Relaxed structures from a DFT study of gaseous ReO2; name: rhenium dioxide

They can include metastable forms and fragments. An ion may have rearranged or come apart. Learned potentials proposed many of the starting structures.

The neutral form of ReO2 (2 O and 1 Re atoms, quartet), relaxed in ωB97X-D3(BJ):
3
pbc="F F F"
Re -0.027 0.347 -0.302
O -0.705 0.697 1.218
O 0.732 -1.045 -0.917

The cation of ReO2 (2 O and 1 Re atoms, charge +1, triplet), relaxed in ωB97X-D3(BJ):
3
pbc="F F F"
Re -0.026 0.466 -0.402
O -0.627 0.54 1.138
O 0.654 -1.006 -0.736

The anion of ReO2 (2 O and 1 Re atoms, charge -1, triplet), relaxed in ωB97X-D3(BJ):
3
pbc="F F F"
Re -0.032 0.321 -0.304
O -0.723 0.772 1.211
O 0.754 -1.093 -0.907
